Relaxed structures from a DFT study of In on Si's site at the quadruple Shockley stacking fault (4,4) on (0001) in SiC (P63mc); 4H polytype

They can include metastable forms, forms that only their symmetry keeps from distorting, and reference structures, such as a clean host or a free molecule. Many lattices were held, and may come from another functional. Learned potentials proposed many of the starting structures, and made any amorphous part.

A periodic cell with the fault and a point defect at one site (144 C, 1 In and 143 Si atoms, charge -1), relaxed in r2SCAN:
288
Lattice="9.2277 -5.3276 0 0 10.6552 0 0 0 30.1986" pbc="T T T"
Si 7.69 -2.665 0.011
Si 3.077 -0.001 0.011
Si 6.152 -0.001 0.013
Si 1.538 2.663 0.011
Si 4.614 2.663 0.011
Si 7.69 2.662 0.011
Si 0 5.326 0.011
Si 3.076 5.326 0.013
Si 6.151 5.327 0.011
Si 1.538 7.99 0.011
Si 4.614 7.99 0.011
Si 0 10.654 0.01
C 4.614 -2.665 1.905
C 7.69 -2.665 1.905
C 3.076 -0.001 1.905
C 6.152 -0.001 1.906
C 1.538 2.663 1.905
C 4.614 2.663 1.905
C 7.69 2.662 1.905
C 0 5.326 1.905
C 3.076 5.327 1.906
C 6.152 5.327 1.905
C 1.538 7.99 1.905
C 0 10.654 1.904
Si 6.152 -3.553 2.526
Si 1.538 -0.889 2.526
Si 4.614 -0.889 2.527
Si 7.69 -0.889 2.527
Si 0 1.775 2.526
Si 3.076 1.775 2.526
Si 6.152 1.775 2.527
Si 1.538 4.438 2.527
Si 4.614 4.439 2.527
Si 7.69 4.439 2.526
Si 0 7.102 2.526
Si 3.076 7.102 2.527
C 6.152 -3.553 4.412
C 1.538 -0.889 4.412
C 4.614 -0.889 4.412
C 7.69 -0.889 4.412
C 0 1.775 4.412
C 3.076 1.775 4.412
C 6.152 1.775 4.413
C 1.538 4.439 4.413
C 4.614 4.439 4.412
C 7.69 4.439 4.412
C 0 7.103 4.412
C 3.076 7.103 4.412
Si 7.69 -4.441 5.043
Si 3.076 -1.777 5.043
Si 6.152 -1.777 5.043
Si 1.538 0.887 5.043
Si 4.614 0.887 5.043
Si 7.69 0.887 5.043
Si 0 3.551 5.043
Si 3.076 3.551 5.043
Si 6.152 3.551 5.043
Si 1.538 6.215 5.043
Si 4.614 6.215 5.043
Si 0 8.879 5.043
C 7.69 -4.44 6.934
C 3.076 -1.776 6.933
C 6.152 -1.777 6.933
C 1.538 0.887 6.934
C 4.614 0.887 6.933
C 7.69 0.887 6.933
C 0 3.551 6.933
C 3.077 3.551 6.933
C 6.153 3.551 6.933
C 1.538 6.215 6.933
C 4.614 6.215 6.933
C 0 8.879 6.934
Si 6.152 -3.552 7.56
Si 1.538 -0.888 7.56
Si 4.614 -0.889 7.559
Si 7.69 -0.889 7.559
Si 0 1.775 7.56
Si 3.076 1.775 7.56
Si 6.153 1.776 7.559
Si 1.538 4.439 7.559
Si 4.615 4.439 7.559
Si 7.69 4.439 7.56
Si 0 7.103 7.56
Si 3.076 7.103 7.559
C 6.152 -3.552 9.442
C 1.538 -0.888 9.443
C 4.614 -0.888 9.441
C 7.691 -0.889 9.441
C 0.001 1.775 9.443
C 3.077 1.776 9.443
C 6.153 1.776 9.441
C 1.538 4.439 9.441
C 4.615 4.439 9.441
C 7.691 4.439 9.443
C 0.001 7.103 9.443
C 3.076 7.104 9.441
Si 4.614 -2.664 10.072
Si 7.69 -2.664 10.073
Si 0.001 0 10.074
Si 3.076 0 10.073
Si 6.152 0 10.069
Si 1.539 2.663 10.073
Si 4.615 2.664 10.072
Si 7.69 2.664 10.073
Si 0.001 5.327 10.072
Si 3.077 5.327 10.069
Si 6.153 5.327 10.073
Si 1.538 7.991 10.073
C 6.152 0 11.947
C 3.077 5.328 11.947
C 4.614 -2.664 11.953
C 7.69 -2.664 11.954
C 0.001 0 11.955
C 3.077 0 11.954
C 1.539 2.664 11.954
C 4.616 2.664 11.953
C 7.691 2.664 11.954
C 0.001 5.327 11.952
C 6.153 5.328 11.954
C 1.539 7.991 11.954
Si 7.69 -4.44 12.588
Si 3.076 -1.776 12.587
Si 6.152 -1.774 12.581
Si 1.539 0.888 12.588
Si 4.617 0.887 12.581
Si 7.689 0.886 12.581
Si 0.001 3.551 12.587
Si 3.078 3.554 12.581
Si 6.153 3.552 12.587
Si 1.54 6.214 12.581
Si 4.612 6.215 12.582
Si 0.001 8.879 12.588
C 7.688 -4.438 14.467
C 3.076 -1.775 14.466
C 6.15 -1.771 14.458
C 1.541 0.889 14.467
C 4.62 0.888 14.458
C 7.688 0.883 14.458
C 0.001 3.551 14.466
C 3.079 3.556 14.458
C 6.154 3.552 14.466
C 1.542 6.211 14.458
C 4.609 6.215 14.458
C 0.001 8.877 14.467
Si 6.141 -3.545 15.091
Si 1.538 -0.888 15.108
Si 4.613 -0.885 15.102
Si 7.689 -0.891 15.102
Si 0.001 1.775 15.108
Si 3.088 1.782 15.09
Si 6.156 1.776 15.102
Si 1.54 4.437 15.102
Si 4.616 4.442 15.103
Si 7.691 4.44 15.109
Si 0.001 7.091 15.09
Si 3.073 7.103 15.103
C 6.128 -3.538 16.959
C 1.536 -0.887 16.994
C 4.61 -0.881 16.99
C 7.687 -0.896 16.99
C 0.001 1.773 16.994
C 3.102 1.79 16.959
C 6.161 1.777 16.99
C 1.542 4.432 16.99
C 4.619 4.446 16.99
C 7.693 4.441 16.994
C 0.001 7.075 16.959
C 3.068 7.104 16.99
Si 7.658 -4.421 17.608
Si 3.07 -1.772 17.624
Si 6.142 -1.774 17.621
Si 1.571 0.907 17.607
Si 4.622 0.895 17.621
Si 7.693 0.878 17.621
Si 0.001 3.544 17.624
Si 3.087 3.554 17.621
Si 6.159 3.555 17.624
Si 1.536 6.205 17.621
Si 4.607 6.223 17.621
Si 0.001 8.842 17.608
C 7.499 -4.33 19.429
C 1.729 0.998 19.429
C 0.001 8.659 19.429
C 3.068 -1.771 19.509
C 6.125 -1.751 19.508
C 4.65 0.898 19.508
C 7.682 0.851 19.508
C 0.001 3.541 19.509
C 3.104 3.577 19.509
C 6.161 3.556 19.509
C 1.547 6.179 19.508
C 4.579 6.226 19.509
Si 4.603 -2.658 20.133
Si 7.657 -2.647 20.123
In 0.001 0 20.142
Si 3.108 0.02 20.123
Si 6.152 0 20.134
Si 7.692 2.626 20.123
Si 1.572 2.68 20.123
Si 4.626 2.67 20.133
Si 0.001 5.314 20.133
Si 3.076 5.327 20.134
Si 6.121 5.347 20.123
Si 1.537 7.954 20.123
C 4.613 -2.664 22.028
C 7.691 -2.665 22.028
C 3.075 -0.001 22.028
C 6.152 -0.001 22.031
C 1.538 2.662 22.028
C 4.615 2.664 22.028
C 7.691 2.664 22.028
C 0 5.326 22.028
C 3.076 5.327 22.031
C 6.154 5.327 22.028
C 1.538 7.992 22.028
C 0 -0.001 22.271
Si 6.154 -3.553 22.649
Si 3.074 1.774 22.649
Si 0.001 7.105 22.649
Si 1.541 -0.89 22.693
Si 4.612 -0.888 22.651
Si 7.691 -0.891 22.651
Si 0.001 1.778 22.693
Si 6.154 1.777 22.651
Si 1.538 4.436 22.651
Si 4.617 4.44 22.651
Si 7.688 4.438 22.693
Si 3.074 7.105 22.651
C 6.153 -3.553 24.546
C 4.616 -0.891 24.548
C 7.691 -0.886 24.548
C 3.075 1.774 24.546
C 6.149 1.775 24.548
C 1.537 4.442 24.548
C 4.612 4.436 24.548
C 0 7.104 24.546
C 3.079 7.102 24.548
C 1.558 -0.9 24.584
C 0 1.798 24.584
C 7.67 4.427 24.584
Si 7.69 -4.441 25.182
Si 3.085 -1.782 25.189
Si 6.155 -1.777 25.171
Si 1.538 0.887 25.181
Si 4.613 0.885 25.171
Si 7.689 0.889 25.171
Si 6.143 3.546 25.189
Si 0 3.561 25.189
Si 3.074 3.551 25.171
Si 1.54 6.217 25.171
Si 4.616 6.212 25.171
Si 0 8.879 25.182
C 7.689 -4.44 27.079
C 6.154 -1.777 27.072
C 1.54 0.887 27.079
C 4.613 0.885 27.072
C 7.689 0.889 27.072
C 6.145 3.546 27.083
C 0 3.559 27.083
C 3.074 3.551 27.072
C 1.539 6.216 27.072
C 4.615 6.212 27.072
C 0 8.877 27.079
C 3.084 8.874 27.083
Si 6.152 -3.553 27.692
Si 1.541 -0.891 27.693
Si 4.617 -0.89 27.694
Si 7.69 -0.886 27.694
Si 0.001 1.777 27.693
Si 3.076 1.775 27.692
Si 6.15 1.773 27.694
Si 1.539 4.442 27.694
Si 4.611 4.437 27.694
Si 7.688 4.437 27.693
Si 0 7.102 27.692
Si 3.079 7.1 27.694
C 4.616 -0.889 29.584
C 7.689 -0.888 29.584
C 0 1.775 29.583
C 3.077 1.775 29.582
C 6.152 1.773 29.584
C 1.539 4.439 29.584
C 4.612 4.439 29.584
C 7.689 4.438 29.583
C 0 7.101 29.582
C 3.076 7.101 29.584
C 6.151 7.103 29.582
C 1.539 9.766 29.583

A periodic cell with the fault and a point defect at one site (144 C, 1 In and 143 Si atoms, charge -1), relaxed in r2SCAN:
288
Lattice="9.2277 -5.3276 0 0 10.6552 0 0 0 30.1986" pbc="T T T"
Si 7.685 -2.664 0.007
Si 0.002 0.001 0
Si 6.15 0.001 0
Si 9.226 0.005 0.007
Si 7.695 2.663 0.007
Si 3.076 5.325 0
Si 6.154 5.332 0.007
Si 1.535 7.987 0.007
Si 4.617 7.987 0.007
C 3.076 -0.225 1.816
C 1.343 2.776 1.816
C 4.808 2.776 1.816
C 7.653 -2.656 1.899
C 0.007 0.004 1.894
C 6.144 0.004 1.894
C 9.203 0.028 1.899
C 7.726 2.671 1.899
C 3.076 5.318 1.894
C 6.176 5.355 1.899
C 1.526 7.956 1.899
C 4.625 7.956 1.899
Si 6.152 -3.552 2.525
Si 9.196 -3.533 2.509
Si 4.613 -0.924 2.51
Si 7.681 -0.883 2.518
In 3.076 1.776 2.537
Si 6.183 1.794 2.509
Si 7.698 4.445 2.518
Si 1.506 4.457 2.509
Si 4.645 4.457 2.509
Si 0 7.103 2.525
Si 3.076 7.093 2.518
Si 1.538 9.731 2.509
C 6.151 -3.552 4.417
C 1.538 -0.887 4.413
C 4.613 -0.887 4.413
C 7.688 -0.887 4.413
C 0.001 1.776 4.413
C 6.15 1.775 4.413
C 1.538 4.438 4.413
C 4.613 4.438 4.413
C 7.691 4.44 4.413
C 0 7.103 4.417
C 3.076 7.102 4.413
C 3.076 1.775 4.663
Si 7.692 -4.438 5.041
Si 3.076 -1.774 5.041
Si 6.149 -1.775 5.041
Si 7.687 0.889 5.041
Si 0.002 3.55 5.041
Si 6.15 3.55 5.041
Si 1.537 6.212 5.041
Si 4.614 6.212 5.041
Si 0.002 8.88 5.041
Si 1.533 0.885 5.085
Si 4.618 0.885 5.085
Si 3.076 3.557 5.085
C 3.076 -1.773 6.945
C 6.154 -1.778 6.942
C 7.692 0.886 6.942
C 0.002 3.55 6.945
C 6.149 3.55 6.945
C 9.225 3.549 6.942
C 1.537 6.218 6.942
C 4.614 6.218 6.942
C 7.687 6.214 6.942
C 1.516 0.875 6.979
C 4.635 0.875 6.979
C 3.076 3.576 6.979
Si 6.151 -3.552 7.56
Si 9.221 -3.554 7.574
Si 4.619 -0.893 7.574
Si 7.691 -0.889 7.561
Si 3.076 1.775 7.557
Si 6.158 1.773 7.574
Si 1.536 4.446 7.574
Si 4.615 4.446 7.574
Si 7.688 4.438 7.561
Si 0 7.103 7.56
Si 3.076 7.105 7.561
Si 1.533 9.762 7.574
C 6.152 -3.552 9.455
C 9.223 -3.55 9.464
C 4.614 -0.894 9.464
C 7.688 -0.888 9.455
C 3.076 1.775 9.457
C 6.156 1.778 9.464
C 1.533 4.442 9.464
C 4.618 4.442 9.464
C 7.691 4.44 9.455
C 0 7.103 9.455
C 3.076 7.101 9.455
C 1.538 9.761 9.464
Si 7.687 -2.663 10.08
Si 0 0 10.079
Si 3.076 -0.001 10.079
Si 6.151 0 10.079
Si 9.225 0.001 10.08
Si 1.537 2.663 10.079
Si 4.614 2.663 10.079
Si 7.692 2.665 10.08
Si 3.076 5.327 10.079
Si 6.154 5.328 10.08
Si 1.538 7.988 10.08
Si 4.613 7.988 10.08
C 7.688 -2.663 11.971
C 0 -0.001 11.971
C 3.076 -0.001 11.971
C 6.152 -0.001 11.971
C 9.226 0 11.971
C 1.537 2.663 11.971
C 4.614 2.663 11.971
C 7.691 2.664 11.971
C 3.076 5.327 11.971
C 6.153 5.328 11.971
C 1.538 7.989 11.971
C 4.614 7.989 11.971
Si 7.69 -4.44 12.592
Si 6.151 -1.776 12.592
Si 1.538 0.887 12.592
Si 4.613 0.887 12.592
Si 7.689 0.888 12.592
Si -0.001 3.551 12.591
Si 3.076 3.551 12.592
Si 6.152 3.551 12.591
Si 1.537 6.214 12.592
Si 4.614 6.214 12.592
Si 0.001 8.879 12.592
Si 3.076 8.878 12.591
C 7.69 -4.44 14.481
C 3.076 -1.777 14.48
C 6.151 -1.776 14.481
C 1.538 0.888 14.48
C 4.614 0.887 14.48
C 7.689 0.888 14.481
C 0 3.551 14.48
C 3.076 3.551 14.48
C 6.152 3.551 14.48
C 1.538 6.215 14.481
C 4.614 6.215 14.481
C 0 8.879 14.481
Si 6.152 -3.552 15.109
Si 1.538 -0.888 15.109
Si 4.614 -0.888 15.109
Si 7.689 -0.888 15.109
Si 0 1.776 15.109
Si 3.076 1.775 15.109
Si 6.152 1.776 15.109
Si 1.538 4.439 15.109
Si 4.614 4.439 15.109
Si 7.69 4.439 15.109
Si 0 7.103 15.109
Si 3.076 7.103 15.109
C 6.152 -3.552 17.001
C 1.538 -0.888 17.001
C 4.614 -0.888 17.001
C 7.69 -0.888 17.001
C 0 1.776 17.001
C 3.076 1.775 17.001
C 6.152 1.775 17.001
C 1.538 4.439 17.001
C 4.614 4.439 17.001
C 7.69 4.439 17.001
C 0 7.103 17.001
C 3.076 7.103 17.001
Si 7.69 -4.44 17.625
Si 3.076 -1.776 17.625
Si 6.152 -1.776 17.625
Si 1.538 0.888 17.625
Si 4.614 0.888 17.625
Si 7.69 0.887 17.625
Si 0 3.551 17.625
Si 3.076 3.551 17.625
Si 6.152 3.551 17.625
Si 1.538 6.215 17.625
Si 4.614 6.215 17.625
Si 0 8.879 17.625
C 7.69 -4.44 19.509
C 3.076 -1.776 19.509
C 6.152 -1.776 19.509
C 1.538 0.888 19.51
C 4.614 0.888 19.51
C 7.69 0.888 19.509
C 0.001 3.551 19.509
C 3.076 3.552 19.51
C 6.152 3.551 19.509
C 1.538 6.215 19.509
C 4.614 6.215 19.509
C 0 8.879 19.509
Si 4.614 -2.664 20.137
Si 7.69 -2.664 20.137
Si 0.001 0 20.138
Si 3.076 0 20.138
Si 6.152 0 20.138
Si 1.538 2.664 20.138
Si 4.614 2.664 20.138
Si 7.69 2.664 20.137
Si 0.001 5.327 20.137
Si 3.076 5.327 20.138
Si 6.152 5.327 20.137
Si 1.538 7.992 20.137
C 4.614 -2.663 22.02
C 7.69 -2.664 22.02
C 0 0 22.02
C 3.076 0 22.021
C 6.152 0 22.02
C 1.538 2.664 22.021
C 4.614 2.664 22.021
C 7.69 2.664 22.02
C 0.001 5.327 22.02
C 3.076 5.328 22.02
C 6.152 5.327 22.02
C 1.538 7.992 22.02
Si 6.152 -3.552 22.649
Si 7.69 -0.888 22.649
Si 7.69 4.439 22.649
Si 0 7.104 22.649
Si 3.076 7.104 22.649
Si 1.538 -0.888 22.651
Si 4.614 -0.888 22.651
Si 0 1.776 22.651
Si 3.076 1.776 22.651
Si 6.152 1.776 22.651
Si 1.538 4.44 22.651
Si 4.614 4.44 22.651
C 6.152 -3.551 24.528
C 1.538 -0.887 24.531
C 4.614 -0.887 24.531
C 7.691 -0.888 24.528
C 0 1.776 24.531
C 3.076 1.776 24.532
C 6.152 1.776 24.531
C 1.538 4.44 24.531
C 4.614 4.44 24.531
C 7.689 4.439 24.528
C 0 7.104 24.528
C 3.076 7.105 24.528
Si 3.076 -1.776 25.167
Si 6.154 -1.776 25.165
Si 1.539 0.889 25.17
Si 4.613 0.889 25.17
Si 7.692 0.887 25.165
Si 0 3.552 25.167
Si 3.076 3.551 25.17
Si 6.152 3.552 25.167
Si 9.226 3.551 25.165
Si 1.539 6.218 25.165
Si 4.613 6.218 25.165
Si 7.688 6.214 25.165
C 6.156 -1.777 27.048
C 7.693 0.885 27.048
C 9.223 3.55 27.048
C 1.539 6.221 27.048
C 4.613 6.221 27.048
C 7.686 6.213 27.048
C 3.076 -1.775 27.051
C 1.538 0.888 27.055
C 4.614 0.888 27.055
C 0.001 3.552 27.051
C 3.076 3.552 27.055
C 6.151 3.552 27.051
Si 6.152 -3.551 27.682
Si 9.222 -3.555 27.679
Si 4.62 -0.891 27.679
Si 7.692 -0.889 27.685
Si 3.076 1.776 27.701
Si 6.157 1.773 27.679
Si 1.538 4.447 27.679
Si 4.613 4.447 27.679
Si 7.687 4.439 27.685
Si 0 7.104 27.682
Si 3.076 7.106 27.685
Si 1.532 9.764 27.679
C 9.214 -3.557 29.548
C 4.625 -0.897 29.548
C 6.165 1.771 29.548
C 1.536 4.454 29.548
C 4.616 4.454 29.548
C 1.526 9.758 29.548
C 6.152 -3.552 29.561
C 7.691 -0.888 29.567
C 3.076 1.776 29.588
C 7.688 4.439 29.567
C 0 7.104 29.561
C 3.076 7.105 29.567
Si 3.076 -0.036 30.19
Si 1.506 2.682 30.19
Si 4.645 2.682 30.19

A periodic cell with the fault and a point defect at one site (144 C, 1 In and 143 Si atoms, charge -1), relaxed in r2SCAN:
288
Lattice="9.2277 -5.3276 0 0 10.6552 0 0 0 30.1986" pbc="T T T"
Si 4.627 -2.671 0.002
In 0 0.001 0.013
Si 6.152 0.001 0.003
Si 4.602 2.657 0.002
Si 0.001 5.343 0.002
Si 3.076 5.328 0.003
C 4.617 -2.665 1.902
C 7.696 -2.662 1.902
C 3.075 -0.005 1.902
C 6.152 0.001 1.904
C 1.533 2.666 1.901
C 4.611 2.663 1.902
C 7.686 2.668 1.902
C 0 5.332 1.902
C 3.076 5.328 1.905
C 6.154 5.323 1.901
C 1.542 7.996 1.901
C 0 0.001 2.142
Si 6.158 -3.555 2.517
Si 4.613 -0.889 2.523
Si 7.692 -0.888 2.523
Si 3.07 1.773 2.517
Si 6.152 1.778 2.523
Si 1.537 4.44 2.523
Si 4.615 4.439 2.523
Si 0.001 7.111 2.517
Si 3.077 7.106 2.523
Si 1.541 -0.889 2.569
Si 0 1.78 2.569
Si 7.687 4.439 2.569
C 6.155 -3.553 4.416
C 4.617 -0.89 4.419
C 7.692 -0.884 4.419
C 3.074 1.775 4.416
C 6.148 1.776 4.419
C 1.537 4.444 4.419
C 4.612 4.437 4.419
C 0 7.107 4.416
C 3.08 7.104 4.419
C 1.558 -0.899 4.457
C 0 1.799 4.457
C 7.671 4.429 4.457
Si 6.156 -1.776 5.043
Si 4.612 0.886 5.043
Si 7.689 0.892 5.043
Si 3.073 3.552 5.043
Si 1.539 6.219 5.043
Si 4.616 6.214 5.043
Si 7.69 -4.439 5.055
Si 3.086 -1.781 5.061
Si 1.538 0.889 5.055
Si 6.143 3.547 5.061
Si 0 3.563 5.061
Si 0 8.88 5.055
C 6.155 -1.775 6.943
C 4.613 0.887 6.943
C 7.689 0.891 6.943
C 3.074 3.552 6.943
C 1.539 6.219 6.943
C 4.616 6.214 6.943
C 7.689 -4.438 6.952
C 3.084 -1.779 6.956
C 1.539 0.889 6.952
C 6.145 3.548 6.956
C 0.001 3.561 6.955
C 0 8.879 6.952
Si 6.152 -3.551 7.564
Si 1.541 -0.889 7.566
Si 4.618 -0.888 7.566
Si 7.69 -0.884 7.566
Si 0 1.78 7.566
Si 3.076 1.777 7.565
Si 6.15 1.774 7.566
Si 1.539 4.444 7.566
Si 4.611 4.439 7.566
Si 7.688 4.439 7.566
Si 0 7.104 7.564
Si 3.079 7.102 7.566
C 6.151 -3.551 9.455
C 1.539 -0.888 9.456
C 4.616 -0.887 9.457
C 7.689 -0.886 9.457
C 0 1.777 9.456
C 3.077 1.777 9.455
C 6.152 1.775 9.457
C 1.539 4.442 9.457
C 4.613 4.441 9.457
C 7.689 4.44 9.456
C 0 7.103 9.455
C 3.076 7.103 9.457
Si 4.614 -2.663 10.078
Si 7.689 -2.663 10.078
Si 0 0.001 10.077
Si 3.077 0.001 10.078
Si 6.152 0.001 10.08
Si 1.539 2.665 10.078
Si 4.614 2.665 10.078
Si 7.69 2.664 10.078
Si 0 5.328 10.078
Si 3.076 5.328 10.08
Si 6.151 5.329 10.078
Si 1.538 7.992 10.078
C 4.614 -2.663 11.967
C 7.689 -2.663 11.967
C 0 0 11.967
C 3.076 0.001 11.967
C 6.152 0 11.968
C 1.538 2.664 11.967
C 4.614 2.664 11.967
C 7.69 2.664 11.967
C 0 5.328 11.967
C 3.076 5.328 11.969
C 6.151 5.328 11.967
C 1.538 7.992 11.967
Si 7.69 -4.439 12.59
Si 3.076 -1.775 12.59
Si 6.152 -1.775 12.591
Si 1.538 0.888 12.59
Si 4.614 0.888 12.591
Si 7.69 0.888 12.591
Si 0 3.552 12.59
Si 3.076 3.552 12.591
Si 6.152 3.552 12.59
Si 1.538 6.216 12.591
Si 4.614 6.216 12.591
Si 0 8.88 12.59
C 7.69 -4.439 14.477
C 3.076 -1.776 14.477
C 6.152 -1.776 14.477
C 1.538 0.888 14.477
C 4.614 0.888 14.477
C 7.69 0.888 14.477
C 0 3.552 14.477
C 3.076 3.552 14.477
C 6.152 3.552 14.477
C 1.538 6.216 14.477
C 4.614 6.216 14.477
C 0 8.88 14.477
Si 6.152 -3.552 15.107
Si 1.538 -0.888 15.107
Si 4.614 -0.888 15.107
Si 7.69 -0.888 15.107
Si 0 1.776 15.107
Si 3.076 1.776 15.107
Si 6.152 1.776 15.107
Si 1.538 4.44 15.107
Si 4.614 4.44 15.107
Si 7.69 4.44 15.107
Si 0 7.104 15.107
Si 3.076 7.104 15.107
C 6.153 -3.552 16.997
C 1.538 -0.888 16.998
C 4.614 -0.888 16.997
C 7.69 -0.888 16.997
C 0 1.776 16.998
C 3.076 1.776 16.997
C 6.152 1.776 16.997
C 1.538 4.44 16.997
C 4.614 4.44 16.997
C 7.69 4.44 16.997
C 0 7.104 16.997
C 3.076 7.104 16.997
Si 7.69 -4.44 17.624
Si 3.076 -1.776 17.624
Si 6.152 -1.776 17.623
Si 1.538 0.888 17.624
Si 4.614 0.888 17.623
Si 7.69 0.888 17.623
Si 0 3.552 17.624
Si 3.076 3.552 17.623
Si 6.152 3.552 17.624
Si 1.538 6.216 17.623
Si 4.615 6.216 17.623
Si 0 8.88 17.624
C 7.691 -4.44 19.507
C 3.077 -1.776 19.506
C 6.153 -1.776 19.505
C 1.539 0.888 19.507
C 4.614 0.888 19.505
C 7.691 0.889 19.505
C 0.001 3.552 19.506
C 3.076 3.551 19.505
C 6.152 3.552 19.506
C 1.538 6.216 19.505
C 4.615 6.216 19.505
C 0.001 8.88 19.507
Si 4.615 -2.664 20.136
Si 7.691 -2.664 20.137
Si 0.001 0 20.138
Si 3.077 0 20.137
Si 6.152 0 20.133
Si 1.539 2.664 20.137
Si 4.614 2.664 20.136
Si 7.691 2.664 20.137
Si 0.001 5.328 20.136
Si 3.077 5.328 20.133
Si 6.153 5.328 20.137
Si 1.539 7.992 20.137
C 4.616 -2.664 22.017
C 7.691 -2.663 22.018
C 0.001 0 22.019
C 3.077 0 22.018
C 6.153 0 22.011
C 1.539 2.664 22.018
C 4.614 2.664 22.017
C 7.69 2.664 22.018
C 0.001 5.329 22.017
C 3.077 5.328 22.011
C 6.153 5.328 22.018
C 1.539 7.992 22.018
Si 4.617 -0.887 22.646
Si 7.689 -0.886 22.646
Si 6.152 1.774 22.646
Si 1.541 4.442 22.646
Si 4.612 4.441 22.646
Si 3.078 7.101 22.646
Si 6.153 -3.552 22.65
Si 1.539 -0.888 22.652
Si 0.001 1.776 22.652
Si 3.076 1.776 22.651
Si 7.691 4.44 22.652
Si 0.001 7.104 22.651
C 6.154 -3.552 24.53
C 1.541 -0.889 24.531
C 4.62 -0.887 24.522
C 7.688 -0.883 24.522
C 0.001 1.779 24.531
C 3.076 1.776 24.53
C 6.15 1.772 24.522
C 1.541 4.445 24.522
C 4.609 4.44 24.522
C 7.688 4.439 24.531
C 0.001 7.105 24.53
C 3.079 7.099 24.522
Si 7.691 -4.439 25.173
Si 3.088 -1.782 25.155
Si 6.156 -1.776 25.167
Si 1.538 0.888 25.172
Si 4.613 0.886 25.167
Si 7.689 0.892 25.167
Si 6.142 3.546 25.155
Si 0.001 3.565 25.155
Si 3.073 3.552 25.167
Si 1.54 6.219 25.167
Si 4.617 6.213 25.167
Si 0.001 8.88 25.173
C 3.101 -1.789 27.023
C 6.128 3.538 27.023
C 0.001 3.58 27.023
C 7.693 -4.441 27.057
C 6.161 -1.776 27.054
C 1.536 0.887 27.057
C 4.609 0.882 27.054
C 7.687 0.896 27.054
C 3.068 3.551 27.054
C 1.542 6.224 27.054
C 4.62 6.21 27.054
C 0.001 8.883 27.057
Si 6.159 -3.555 27.689
Si 1.57 -0.906 27.672
Si 4.622 -0.895 27.685
Si 7.693 -0.877 27.685
Si 0.001 1.813 27.672
Si 3.069 1.772 27.689
Si 6.142 1.774 27.685
Si 4.607 4.433 27.685
Si 7.659 4.422 27.672
Si 1.535 4.451 27.685
Si 0.001 7.112 27.689
Si 3.087 7.102 27.685
C 1.729 -0.997 29.492
C 0 1.996 29.492
C 7.5 4.33 29.492
C 6.163 -3.557 29.575
C 4.651 -0.899 29.571
C 7.682 -0.85 29.571
C 3.066 1.77 29.575
C 6.124 1.751 29.571
C 4.578 4.429 29.571
C 1.547 4.478 29.571
C 0 7.116 29.575
C 3.105 7.078 29.571
Si 7.696 -2.624 30.191
Si 3.107 -0.024 30.192
Si 7.653 2.65 30.191
Si 1.532 2.703 30.191
Si 6.121 5.303 30.191
Si 1.575 7.978 30.191
